Relaxed point defects in Ga3InTe4 (Pm)

Each is one defect in a periodic cell, named by the atoms that it adds and removes. Nearby atoms may have rearranged, and its site needn't be the most stable one. Unless it was free, the lattice is the bulk crystal's, which may come from another functional.

One interstitial Ga atom (Ga28In9Te36, charge -3), loosely relaxed in r2SCAN+rVV10:
73
Lattice="2.8685 0 -10.3645 0 -12.4016 0 -17.8332 0 0.1147" pbc="T T T"
In 0.241 -10.96 -9.599
In 0.225 -6.16 -9.564
In 0.249 -1.48 -9.557
Ga -8.712 -0.054 -9.626
Ga -8.802 -8.285 -9.524
Ga -8.796 -4.232 -9.521
Te -7.269 -10.346 -8.713
Te -7.283 -2.174 -8.688
Te 1.658 -8.432 -8.616
Te -7.272 -6.246 -8.623
Te -3.765 -8.255 -8.519
Te -3.787 -4.159 -8.458
Te -3.793 -0.023 -8.53
Ga -2.013 -10.355 -8.38
Te 1.663 -3.973 -8.423
Ga -2.068 -6.195 -8.334
Ga -2.006 -2.082 -8.322
Ga -10.731 -12.383 -8.233
Te -12.573 -6.254 -8.178
Ga -10.8 -8.268 -8.115
Ga -10.81 -4.235 -8.148
Te -12.419 -2.116 -8.044
Te -12.441 -10.343 -7.921
Te -15.643 -12.364 -7.404
Ga -8.129 -10.318 -6.172
Ga 0.5 -8.333 -6.22
Ga -8.148 -2.148 -6.166
Ga -8.154 -6.222 -6.096
Ga 0.461 -4.108 -6.022
Ga -13.187 -12.261 -5.899
Te -1.299 -10.296 -5.786
Te -1.193 -6.235 -5.828
Te -9.855 -4.185 -5.665
Te -1.292 -2.08 -5.721
Te -9.716 -0.028 -5.732
Ga 0.382 -12.379 -5.64
Te -9.802 -8.272 -5.629
Te -4.809 -0.017 -4.778
Te -4.757 -8.237 -4.72
Te -4.739 -4.136 -4.69
Ga -6.435 -10.312 -4.461
Te -14.025 -6.174 -4.506
Ga -6.462 -2.112 -4.452
Ga -6.441 -6.175 -4.406
Ga -15.805 -8.188 -4.24
Te -14.219 -2.061 -4.225
Te -14.154 -10.305 -4.072
Ga -15.834 -4.186 -4
Ga -15.95 -12.305 -3.625
Ga -3.927 -0.008 -2.266
Ga -3.889 -8.266 -2.194
Te 0.553 -8.033 -2.209
Te -7.746 -10.334 -2.118
Te -2.271 -10.345 -2.073
Te -7.748 -6.199 -2.064
Ga -3.96 -4.046 -2.135
Te -7.774 -2.09 -2.121
Ga -13.116 -6.359 -2.005
Te -2.321 -6.104 -2.025
Te -2.239 -2.046 -2.037
Ga -12.965 -2.107 -1.878
Te -11.079 -0.246 -1.868
Te -11.328 -8.313 -1.775
Te -11.419 -4.267 -1.794
Ga -12.97 -10.595 -1.545
Te -16.814 -4.076 -1.504
Te -16.751 -12.145 -1.118
In -6.161 -8.273 -0.938
In -6.213 -4.111 -0.88
In -6.18 -0.023 -0.949
In -15.344 -6.451 -0.674
In -15.157 -1.975 -0.501
In -15.191 -9.612 -0.443

One interstitial Ga atom (Ga28In9Te36, charge +2, atomic moments summing to 0.6 μB), relaxed in r2SCAN+rVV10:
73
Lattice="2.8685 0 -10.3645 0 -12.4016 0 -17.8332 0 0.1147" pbc="T T T"
In 0.142 -10.333 -9.531
In 0.131 -6.198 -9.523
In 0.141 -2.067 -9.531
Ga -8.848 -8.245 -9.445
Ga -8.85 -4.152 -9.448
Ga -8.808 -12.398 -9.281
Te -7.337 -10.31 -8.562
Te -7.34 -2.089 -8.565
Te -7.359 -6.197 -8.536
Te -3.818 -8.277 -8.365
Te 1.743 -8.262 -8.435
Te -3.812 -4.132 -8.363
Te 1.745 -4.136 -8.435
Te -3.809 -0.004 -8.413
Te 1.75 -0.001 -8.438
Ga -11.007 -12.399 -8.202
Te -12.643 -10.314 -8.199
Ga -2.102 -10.34 -8.196
Te -12.62 -6.198 -8.208
Ga -2.114 -6.206 -8.171
Te -12.642 -2.085 -8.203
Ga -2.1 -2.066 -8.192
Ga -10.909 -8.254 -8.129
Ga -10.909 -4.142 -8.129
Ga -8.253 -10.269 -6.05
Ga -8.255 -2.126 -6.053
Ga 0.542 -8.269 -6.038
Ga -8.304 -6.196 -6.024
Ga 0.544 -4.135 -6.038
Ga 0.56 0.001 -6.033
Te -9.919 -12.4 -5.673
Te -1.158 -10.341 -5.71
Te -1.161 -6.201 -5.697
Te -1.154 -2.061 -5.706
Te -9.983 -8.269 -5.628
Te -9.984 -4.126 -5.627
Te -4.787 -12.4 -4.7
Te -4.815 -8.234 -4.667
Te -4.815 -4.162 -4.667
Te -13.876 -10.321 -4.497
Te -13.857 -6.211 -4.496
Te -13.876 -2.09 -4.502
Ga -6.459 -10.321 -4.419
Ga -6.462 -2.075 -4.423
Ga -6.563 -6.198 -4.327
Ga -15.599 -8.251 -4.175
Ga -15.593 -4.164 -4.18
Ga -15.574 -0.005 -4.172
Ga -9.196 -12.394 -2.93
Ga -3.885 -8.285 -2.193
Ga -3.889 -4.112 -2.193
Ga -3.887 -0.002 -2.197
Te -7.669 -10.294 -1.996
Te -2.228 -10.34 -1.968
Ga -13.072 -10.175 -1.991
Ga -12.976 -6.208 -1.99
Te -2.248 -6.199 -1.962
Ga -13.066 -2.23 -1.999
Te -7.679 -2.106 -2.007
Te -2.226 -2.064 -1.968
Te -7.755 -6.201 -1.921
Te -16.824 -8.251 -1.772
Te -16.81 -4.162 -1.775
Te -16.79 -0.005 -1.769
Te -11.273 -8.257 -1.713
Te -11.275 -4.154 -1.715
Te -11.585 -0.001 -1.602
In -6.081 -0.007 -0.805
In -6.057 -8.148 -0.739
In -15.198 -6.211 -0.655
In -6.06 -4.252 -0.739
In -15.273 -10.316 -0.644
In -15.263 -2.093 -0.646

One interstitial Ga atom (Ga28In9Te36, charge -2, atomic moments summing to 0.5 μB), relaxed in r2SCAN+rVV10:
73
Lattice="2.8685 0 -10.3645 0 -12.4016 0 -17.8332 0 0.1147" pbc="T T T"
In 0.208 -10.93 -9.595
In 0.214 -1.484 -9.554
Ga -8.709 -0.044 -9.586
Ga -8.78 -8.272 -9.534
In 0.214 -6.195 -9.535
Ga -8.77 -4.191 -9.511
Te -7.266 -10.341 -8.711
Te -7.261 -2.13 -8.684
Te -7.259 -6.229 -8.646
Te -3.827 -12.4 -8.51
Te 1.637 -8.447 -8.516
Te -3.813 -8.244 -8.509
Te -3.808 -4.135 -8.482
Ga -2.055 -10.328 -8.374
Te 1.633 -3.978 -8.44
Ga -2.112 -6.192 -8.35
Ga -2.05 -2.055 -8.32
Ga -10.746 -12.391 -8.232
Te -12.56 -6.242 -8.154
Ga -10.777 -8.245 -8.126
Ga -10.79 -4.221 -8.139
Te -12.434 -2.122 -8.062
Te -12.453 -10.316 -8.002
Te -15.669 -0.013 -7.476
Ga -8.117 -10.32 -6.162
Ga 0.433 -8.317 -6.14
Ga -8.119 -6.216 -6.105
Ga 0.427 -4.1 -6.059
Ga -8.139 -2.114 -6.15
Ga -13.209 -12.356 -5.976
Te -1.329 -10.314 -5.774
Te -1.243 -6.213 -5.828
Ga 0.355 -12.391 -5.698
Te -9.791 -8.267 -5.653
Te -9.82 -4.177 -5.669
Te -1.321 -2.075 -5.723
Te -9.756 -0.009 -5.739
Te -4.777 -0.01 -4.768
Te -4.732 -8.257 -4.708
Te -4.725 -4.127 -4.686
Te -14.072 -6.19 -4.454
Ga -6.422 -10.321 -4.443
Ga -6.405 -6.187 -4.41
Ga -6.443 -2.088 -4.43
Te -14.196 -10.312 -4.207
Te -14.215 -2.065 -4.232
Ga -15.865 -8.19 -4.142
Ga -15.865 -4.184 -4.035
Ga -15.955 -12.359 -3.701
Ga -3.906 -0.007 -2.253
Ga -3.877 -8.279 -2.177
Te -7.724 -10.327 -2.1
Te -2.243 -10.345 -2.056
Te -7.727 -6.192 -2.08
Ga -3.916 -4.082 -2.137
Te -7.76 -2.059 -2.097
Ga -13.075 -6.288 -1.99
Te -2.266 -6.156 -1.994
Te -2.223 -2.051 -2.014
Ga -12.97 -2.095 -1.88
Ga -12.942 -10.437 -1.806
Te -11.304 -8.267 -1.804
Te -17.061 -8.168 -1.751
Te -11.37 -4.218 -1.795
Te -11.174 -0.138 -1.849
Te -16.856 -4.093 -1.528
Te -16.822 -12.279 -1.189
In -6.152 -8.263 -0.919
In -6.192 -4.099 -0.898
In -6.149 -0.005 -0.912
In -15.273 -6.281 -0.618
In -15.17 -9.997 -0.496
In -15.165 -2.041 -0.509

One interstitial Te atom (Ga27In9Te37, charge +2), relaxed in r2SCAN+rVV10:
73
Lattice="2.8685 0 -10.3645 0 -12.4016 0 -17.8332 0 0.1147" pbc="T T T"
In 0.081 -6.179 -9.588
In 0.018 -2.046 -9.613
In -0.065 -10.193 -9.543
Ga -8.742 -12.372 -9.399
Ga -8.792 -8.231 -9.375
Te 1.916 -12.261 -9.309
Ga -8.779 -4.137 -9.343
Te -12.609 -10.343 -8.466
Te 1.739 -8.258 -8.535
Te 1.676 -4.085 -8.523
Te -7.346 -10.296 -8.447
Te -7.336 -6.191 -8.425
Te -7.344 -2.054 -8.446
Te -12.593 -2.023 -8.435
Te -3.883 -12.4 -8.31
Te -3.826 -8.235 -8.302
Te -12.665 -6.18 -8.314
Te -3.778 -4.133 -8.347
Ga -10.877 -12.377 -8.235
Ga -10.933 -8.23 -8.206
Ga -10.924 -4.141 -8.182
Ga -2.215 -10.351 -8.094
Ga -2.084 -6.201 -8.15
Ga -2.146 -2.017 -8.13
Te -15.843 -0.743 -6.582
Ga 0.685 -8.272 -6.1
Ga 0.604 -4.079 -6.072
Ga -8.418 -10.305 -5.973
Ga -8.415 -6.2 -5.968
Ga -8.418 -2.053 -5.973
Te -10.112 -12.38 -5.684
Te -10.117 -8.243 -5.67
Te -1.023 -6.229 -5.683
Te -1.28 -10.161 -5.573
Te -10.098 -4.131 -5.648
Te -1.488 -2.332 -5.539
Ga -0.146 -0.092 -5.284
Te -5.038 -4.169 -4.661
Te -5.002 -12.396 -4.624
Te -13.381 -10.069 -4.634
Te -4.995 -8.271 -4.625
Te -13.754 -6.151 -4.544
Te -13.327 -2.266 -4.501
Ga -14.554 -12.341 -4.403
Ga -6.696 -10.327 -4.264
Ga -15.422 -8.246 -4.27
Ga -15.437 -4.052 -4.264
Ga -6.691 -2.072 -4.273
Ga -6.716 -6.23 -4.246
Te -16.542 -12.399 -2.649
Ga -4.033 -8.249 -2.155
Ga -4.056 -4.182 -2.204
Ga -4.079 -0.008 -2.144
Te -2.36 -10.36 -1.958
Ga -12.766 -10.326 -2.045
Ga -12.914 -6.171 -1.993
Te -2.319 -6.208 -2.013
Te -2.402 -2.091 -2.021
Te -16.733 -8.257 -1.928
Te -16.751 -4.116 -1.91
Ga -12.744 -2.061 -1.935
Te -7.852 -2.097 -1.855
Te -7.852 -10.318 -1.846
Te -7.863 -6.219 -1.828
Te -11.131 -12.383 -1.677
Te -11.225 -8.218 -1.643
Te -11.188 -4.168 -1.598
In -15.115 -10.302 -0.914
In -15.134 -2.073 -0.89
In -6.231 -4.159 -0.786
In -6.283 -0.009 -0.764
In -6.231 -8.27 -0.747
In -15.17 -6.182 -0.739

One interstitial Te atom (Ga27In9Te37, charge +4), relaxed in r2SCAN+rVV10:
73
Lattice="2.8685 0 -10.3645 0 -12.4016 0 -17.8332 0 0.1147" pbc="T T T"
In 0.145 -10.36 -9.589
In 0.132 -6.194 -9.644
In 0.146 -2.042 -9.59
Ga -8.876 -8.234 -9.383
Ga -8.868 -4.153 -9.367
Ga -8.856 -12.394 -9.153
Te 1.747 -4.138 -8.558
Te -7.386 -10.305 -8.481
Te 1.732 -8.259 -8.545
Te -7.386 -6.201 -8.455
Te -7.387 -2.08 -8.457
Te 1.782 0 -8.502
Te -3.818 -12.398 -8.381
Te -3.798 -8.289 -8.353
Te -3.801 -4.113 -8.364
Te -12.691 -10.302 -8.251
Ga -2.079 -10.354 -8.189
Te -12.684 -6.202 -8.248
Ga -2.132 -6.195 -8.172
Te -12.687 -2.103 -8.239
Ga -2.08 -2.049 -8.195
Ga -10.96 -8.237 -8.106
Ga -10.956 -4.168 -8.094
Ga -11.098 0.001 -8.148
Ga 0.608 -8.276 -6.124
Ga 0.625 -4.109 -6.133
Ga 0.61 0.001 -6.094
Ga -8.375 -10.261 -5.992
Ga -8.388 -6.197 -5.96
Ga -8.383 -2.131 -5.969
Te -1.067 -6.19 -5.776
Te -10.054 -12.393 -5.663
Te -1.09 -10.338 -5.733
Te -1.091 -2.063 -5.738
Te -10.089 -8.255 -5.581
Te -10.092 -4.145 -5.568
Te -4.831 -8.223 -4.738
Te -4.836 -4.179 -4.734
Te -4.885 -0.01 -4.738
Te -13.812 -10.319 -4.547
Te -13.782 -6.194 -4.52
Te -13.806 -2.072 -4.533
Ga -6.502 -10.285 -4.439
Ga -6.523 -2.128 -4.391
Ga -15.52 -8.238 -4.271
Ga -6.59 -6.203 -4.31
Ga -15.519 -4.155 -4.267
Ga -15.518 0 -4.241
Te -8.98 -0.016 -2.671
Ga -3.766 -8.29 -2.335
Ga -3.747 -4.144 -2.345
Ga -3.863 -0.007 -2.318
Te -2.112 -6.226 -2.082
Te -2.19 -10.375 -2.033
Ga -13.1 -10.12 -2.032
Ga -12.996 -6.186 -1.982
Ga -13.094 -2.262 -2.015
Te -2.189 -2.039 -2.034
Te -16.776 -12.399 -1.856
Te -7.567 -10.134 -1.916
Te -16.79 -8.256 -1.888
Te -16.801 -4.152 -1.888
Te -7.515 -2.315 -1.852
Te -7.634 -6.214 -1.838
Te -11.305 -8.237 -1.655
Te -11.295 -4.146 -1.641
Te -11.799 -12.387 -1.442
In -15.323 -10.319 -0.68
In -15.243 -6.2 -0.691
In -15.327 -2.088 -0.674
In -5.936 -0.025 -0.721
In -5.745 -8.005 -0.622
In -5.713 -4.428 -0.621

One interstitial Te atom (Ga27In9Te37, charge -2), relaxed in r2SCAN+rVV10:
73
Lattice="2.8685 0 -10.3645 0 -12.4016 0 -17.8332 0 0.1147" pbc="T T T"
Te 2.438 -12.377 -10.258
In 0.272 -6.179 -9.56
In 0.42 -1.828 -9.55
In 0.436 -10.523 -9.528
Ga -8.862 -12.381 -9.434
Ga -8.86 -8.229 -9.426
Ga -8.855 -4.135 -9.417
Te -3.724 -12.375 -8.481
Te -7.38 -10.306 -8.536
Te -3.63 -8.266 -8.508
Te -7.359 -6.182 -8.515
Te -3.632 -4.095 -8.518
Te -7.378 -2.056 -8.534
Te 1.782 -8.295 -8.357
Te 1.776 -4.053 -8.377
Ga -1.918 -10.382 -8.29
Ga -1.931 -1.974 -8.307
Te -12.602 -10.326 -8.19
Ga -10.943 -8.269 -8.158
Te -12.627 -6.182 -8.208
Ga -1.964 -6.18 -8.244
Ga -10.942 -4.095 -8.156
Te -12.607 -2.039 -8.196
Ga -10.91 -12.384 -8.077
Te 1.678 -12.38 -6.99
Ga -8.389 -6.186 -6.053
Ga -8.335 -10.295 -6.037
Ga 0.551 -8.367 -5.956
Ga 0.559 -3.983 -5.969
Ga -8.335 -2.073 -6.036
Te -1.556 -10.099 -5.679
Te -1.049 -6.174 -5.721
Te -1.56 -2.27 -5.7
Te -9.969 -12.386 -5.582
Te -10.039 -8.25 -5.641
Te -10.037 -4.12 -5.643
Ga -0.265 -12.386 -5.317
Te -4.957 -8.187 -4.767
Te -4.952 -4.189 -4.774
Te -4.902 -12.391 -4.728
Ga -14.904 -12.396 -4.602
Te -13.503 -10.151 -4.49
Te -13.996 -6.192 -4.454
Te -13.488 -2.231 -4.5
Ga -6.576 -10.301 -4.382
Ga -6.685 -6.186 -4.372
Ga -6.576 -2.08 -4.382
Ga -15.559 -8.408 -4.087
Ga -15.551 -3.973 -4.095
Te -16.869 -12.39 -2.911
Ga -3.989 -8.18 -2.29
Ga -3.983 -4.197 -2.297
Ga -3.952 -12.388 -2.237
Te -2.391 -10.234 -2.076
Te -2.391 -2.142 -2.09
Te -7.779 -10.303 -1.989
Ga -13.012 -6.188 -1.951
Te -7.898 -6.186 -1.988
Te -2.213 -6.188 -2.026
Te -7.774 -2.067 -1.984
Ga -12.953 -10.322 -1.878
Ga -12.956 -2.049 -1.885
Te -11.21 -12.39 -1.666
Te -16.669 -8.469 -1.654
Te -11.291 -8.213 -1.672
Te -11.299 -4.161 -1.67
Te -16.664 -3.917 -1.659
In -6.174 -12.383 -0.91
In -6.19 -8.188 -0.943
In -6.182 -4.184 -0.947
In -15.252 -6.194 -0.664
In -15.204 -1.493 -0.657
In -15.201 -10.886 -0.646

One interstitial Te atom (Ga27In9Te37, charge -4), loosely relaxed in r2SCAN+rVV10:
73
Lattice="2.8685 0 -10.3645 0 -12.4016 0 -17.8332 0 0.1147" pbc="T T T"
In -0.067 -6.468 -9.892
In 0.122 -10.365 -9.535
In 0.158 -2.19 -9.496
Ga -8.913 -8.329 -9.266
Ga -8.833 -4.2 -9.312
Ga -9 -0.083 -9.318
Te 1.774 -8.266 -8.523
Te 1.765 -4.274 -8.529
Te -7.394 -6.29 -8.389
Te -7.426 -2.089 -8.435
Te 1.754 -0.064 -8.423
Te -12.719 -6.202 -8.269
Te -3.75 -4.129 -8.33
Te -3.642 -0.063 -8.349
Te -12.728 -10.387 -8.235
Ga -2.096 -10.289 -8.169
Te -3.702 -8.195 -8.242
Ga -2.011 -6.187 -8.187
Te -12.757 -2.237 -8.228
Te -7.732 -10.45 -8.089
Ga -11.058 -8.278 -8.109
Ga -10.928 -4.21 -8.054
Ga -2.012 -2.098 -8.106
Ga -11.115 -0.142 -8.109
Ga 0.651 -8.271 -6.107
Ga 0.738 -4.169 -6.129
Ga 0.622 -0.048 -6.024
Ga -8.384 -2.032 -5.889
Ga -9.005 -10.407 -5.757
Ga -8.332 -6.396 -5.827
Te -1.03 -10.349 -5.684
Ga -5.492 -10.023 -5.714
Te -0.968 -6.184 -5.703
Te -10.419 -8.155 -5.562
Te -0.993 -2.161 -5.619
Te -10.423 -0.248 -5.564
Te -9.974 -4.214 -5.547
Te -4.545 -0.251 -4.791
Te -5.07 -4.142 -4.645
Te -13.785 -10.375 -4.409
Te -13.751 -6.245 -4.423
Te -13.764 -2.101 -4.435
Ga -6.534 -1.943 -4.303
Ga -15.513 -8.293 -4.213
Te -4.356 -7.894 -4.221
Ga -6.515 -6.409 -4.164
Ga -15.466 -4.168 -4.22
Ga -15.515 -0.047 -4.161
Te -7.489 -10.236 -3.765
Ga -4.176 -12.211 -2.23
Ga -3.983 -4.106 -2.179
Te -1.967 -5.716 -2.065
Ga -12.941 -10.386 -1.879
Te -2.305 -10.352 -1.938
Ga -12.932 -6.284 -1.887
Te -16.718 -4.098 -1.86
Ga -12.923 -2.093 -1.913
Te -7.793 -2.097 -1.939
Te -2.509 -1.907 -1.903
Te -16.796 -8.285 -1.828
Te -7.861 -6.28 -1.847
Te -16.764 -0.057 -1.768
Te -11.287 -4.19 -1.59
Te -11.284 -0.05 -1.583
Te -11.255 -8.347 -1.547
Ga -3.936 -8.144 -1.541
In -6.467 -12.17 -0.938
In -6.492 -8.718 -0.933
In -6.199 -4.22 -0.797
In -15.227 -10.354 -0.671
In -15.226 -6.191 -0.704
In -15.149 -2.117 -0.637
Te -8.611 -10.504 -0.342

One interstitial Te atom (Ga27In9Te37, charge +1, atomic moments summing to 0.6 μB), relaxed in r2SCAN+rVV10:
73
Lattice="2.8685 0 -10.3645 0 -12.4016 0 -17.8332 0 0.1147" pbc="T T T"
Te 2.186 -12.348 -9.684
In 0.163 -10.382 -9.555
In 0.151 -6.203 -9.584
In 0.171 -1.976 -9.581
Ga -8.765 -12.381 -9.396
Ga -8.801 -8.236 -9.391
Ga -8.783 -4.146 -9.352
Te -7.352 -10.303 -8.46
Te 1.75 -8.304 -8.463
Te 1.713 -4.096 -8.481
Te -7.349 -2.059 -8.452
Te -12.61 -10.336 -8.413
Te -7.334 -6.201 -8.427
Te -3.701 -4.113 -8.364
Te -12.602 -2.038 -8.389
Te -3.818 -12.397 -8.33
Te -3.692 -8.294 -8.345
Te -12.657 -6.184 -8.302
Ga -10.893 -12.383 -8.21
Ga -10.932 -8.238 -8.201
Ga -2.025 -6.2 -8.169
Ga -10.925 -4.14 -8.182
Ga -2.041 -10.419 -8.134
Ga -2.047 -1.987 -8.14
Te 1.784 -0.479 -6.704
Ga -8.416 -10.308 -5.983
Ga 0.632 -8.292 -6.046
Ga -8.44 -6.202 -5.978
Ga 0.605 -4.027 -6.042
Ga -8.417 -2.055 -5.978
Te -10.107 -12.382 -5.667
Te -10.128 -8.256 -5.665
Te -1.026 -6.194 -5.684
Te -10.107 -4.128 -5.65
Te -1.395 -10.111 -5.536
Te -1.536 -2.328 -5.523
Ga -0.239 -0.039 -5.185
Te -5.026 -8.235 -4.675
Te -5.049 -4.173 -4.678
Te -5 -12.394 -4.646
Te -13.454 -10.137 -4.592
Te -13.796 -6.175 -4.535
Te -13.365 -2.255 -4.49
Ga -14.729 -0.002 -4.404
Ga -6.685 -10.317 -4.285
Ga -6.747 -6.212 -4.26
Ga -6.685 -2.07 -4.282
Ga -15.452 -8.288 -4.237
Ga -15.44 -4.039 -4.243
Te -16.557 -12.398 -2.477
Ga -4.07 -12.394 -2.165
Ga -4.062 -8.212 -2.208
Ga -4.067 -4.185 -2.218
Ga -12.813 -10.334 -2.015
Te -2.425 -10.29 -2.015
Ga -12.924 -6.181 -1.997
Te -2.319 -6.197 -2.026
Te -2.433 -2.104 -2.036
Te -7.846 -10.316 -1.871
Te -16.747 -8.264 -1.879
Te -16.746 -4.109 -1.882
Ga -12.775 -2.06 -1.935
Te -7.846 -2.077 -1.866
Te -7.893 -6.209 -1.839
Te -11.153 -12.384 -1.664
Te -11.239 -8.235 -1.658
Te -11.209 -4.165 -1.608
In -15.148 -10.338 -0.861
In -6.264 -12.399 -0.777
In -6.231 -8.252 -0.79
In -6.237 -4.158 -0.804
In -15.138 -2.059 -0.838
In -15.175 -6.187 -0.73

One interstitial Te atom (Ga27In9Te37, charge -1, atomic moments summing to 0.6 μB), loosely relaxed in r2SCAN+rVV10:
73
Lattice="2.8685 0 -10.3645 0 -12.4016 0 -17.8332 0 0.1147" pbc="T T T"
Te 2.395 -12.385 -10.199
In 0.401 -10.498 -9.55
In 0.249 -6.178 -9.575
In 0.396 -1.868 -9.557
Ga -8.793 -12.379 -9.414
Ga -8.83 -8.22 -9.395
Ga -8.821 -4.138 -9.397
Te -3.735 -12.385 -8.468
Te -7.337 -10.291 -8.53
Te -3.627 -8.286 -8.485
Te -7.319 -6.181 -8.502
Te -3.635 -4.085 -8.49
Te -7.338 -2.066 -8.526
Te 1.772 -8.295 -8.385
Te 1.781 -4.067 -8.395
Ga -1.927 -10.41 -8.261
Ga -1.934 -1.969 -8.272
Te -12.583 -10.334 -8.247
Te -12.618 -6.178 -8.212
Ga -1.978 -6.183 -8.245
Ga -10.918 -4.103 -8.152
Te -12.585 -2.03 -8.249
Ga -10.875 -12.382 -8.124
Ga -10.925 -8.257 -8.147
Te 1.661 -12.391 -6.922
Ga -8.33 -10.295 -6.04
Ga 0.55 -8.364 -5.982
Ga -8.377 -6.183 -6.043
Ga 0.555 -4.002 -5.998
Ga -8.331 -2.071 -6.037
Te -1.05 -6.183 -5.726
Te -1.55 -2.276 -5.655
Te -9.977 -12.385 -5.621
Te -1.554 -10.098 -5.642
Te -10.028 -8.247 -5.638
Te -10.031 -4.119 -5.641
Ga -0.279 -12.389 -5.245
Te -4.962 -8.189 -4.751
Te -4.966 -4.186 -4.762
Te -4.925 -12.388 -4.72
Ga -14.855 -12.391 -4.591
Te -13.489 -10.135 -4.513
Te -13.95 -6.188 -4.464
Te -13.477 -2.236 -4.525
Ga -6.586 -10.295 -4.37
Ga -6.587 -2.08 -4.368
Ga -6.685 -6.187 -4.348
Ga -15.547 -8.365 -4.131
Ga -15.544 -4.005 -4.146
Te -16.762 -12.387 -2.815
Ga -4.021 -8.184 -2.268
Ga -4.012 -4.185 -2.282
Ga -3.985 -12.385 -2.232
Te -2.413 -10.236 -2.08
Te -2.41 -2.131 -2.084
Te -7.802 -10.298 -1.982
Ga -13.008 -6.18 -1.953
Te -7.92 -6.18 -1.971
Te -2.258 -6.188 -2.033
Te -7.797 -2.071 -1.975
Ga -12.923 -10.352 -1.929
Ga -12.922 -2.024 -1.938
Te -11.202 -12.39 -1.674
Te -16.705 -8.394 -1.709
Te -11.312 -8.226 -1.652
Te -11.305 -4.142 -1.654
Te -16.704 -3.981 -1.721
In -6.206 -12.383 -0.901
In -6.223 -8.194 -0.921
In -6.208 -4.176 -0.922
In -15.232 -10.706 -0.725
In -15.24 -6.19 -0.658
In -15.23 -1.673 -0.734

One interstitial Te atom (Ga27In9Te37, charge -3, atomic moments summing to 0.6 μB), relaxed in r2SCAN+rVV10:
73
Lattice="2.8685 0 -10.3645 0 -12.4016 0 -17.8332 0 0.1147" pbc="T T T"
Te -14.88 -12.197 -10.238
In 0.42 -10.79 -9.559
In 0.266 -1.523 -9.561
In 0.216 -6.143 -9.545
Ga -8.875 -12.382 -9.375
Ga -8.841 -4.166 -9.365
Ga -8.883 -8.217 -9.346
Te -3.781 -12.374 -8.473
Te -7.4 -10.3 -8.494
Te 1.703 -8.353 -8.48
Te -3.696 -8.273 -8.478
Te -7.325 -6.207 -8.495
Te -3.859 -4.238 -8.468
Te 1.679 -3.927 -8.515
Te -7.384 -2.059 -8.501
Ga -1.945 -10.38 -8.362
Ga -2.082 -2.132 -8.417
Te -12.647 -6.164 -8.187
Ga -2.044 -6.188 -8.245
Ga -10.931 -12.386 -8.058
Te -12.539 -10.262 -8.12
Ga -10.915 -4.11 -8.081
Te -12.574 -2.078 -8.14
Ga -10.919 -8.215 -8.029
Te 1.83 -0.033 -7.157
Ga 0.569 -8.373 -6.061
Ga 0.567 -3.966 -6.074
Ga -8.336 -10.29 -5.989
Ga -8.291 -6.176 -6.01
Ga -8.329 -2.069 -5.996
Te -1.532 -2.268 -5.772
Te -1.484 -10.146 -5.742
Te -1.021 -6.182 -5.749
Te -9.977 -12.384 -5.561
Te -9.979 -4.149 -5.577
Te -9.976 -8.201 -5.538
Ga -0.156 -0.028 -5.526
Ga -14.779 -0.022 -4.761
Te -4.903 -12.391 -4.73
Te -4.896 -8.213 -4.72
Te -4.889 -4.147 -4.681
Te -13.464 -10.13 -4.468
Te -13.953 -6.182 -4.452
Te -13.421 -2.273 -4.454
Ga -6.558 -10.301 -4.356
Ga -6.585 -6.179 -4.333
Ga -6.567 -2.073 -4.345
Ga -15.551 -8.373 -4.175
Ga -15.547 -3.969 -4.178
Te -16.758 -0.008 -3.126
Ga -3.93 -12.384 -2.242
Ga -3.945 -8.236 -2.225
Ga -3.937 -4.106 -2.18
Te -2.315 -10.286 -2.088
Te -2.292 -2.066 -2.072
Te -7.764 -10.322 -1.973
Te -7.839 -6.205 -1.98
Te -2.251 -6.174 -2.006
Te -7.777 -2.064 -1.958
Ga -13.118 -10.413 -1.855
Ga -13.04 -6.184 -1.928
Te -16.764 -8.314 -1.78
Te -16.737 -3.976 -1.763
Ga -13.061 -2.08 -1.803
Te -11.321 -12.394 -1.62
Te -11.435 -8.293 -1.598
Te -11.306 -4.185 -1.615
In -6.142 -12.397 -0.869
In -6.167 -8.226 -0.895
In -6.182 -4.168 -0.865
In -15.47 -10.662 -0.656
In -15.281 -6.152 -0.65
In -15.427 -1.591 -0.671
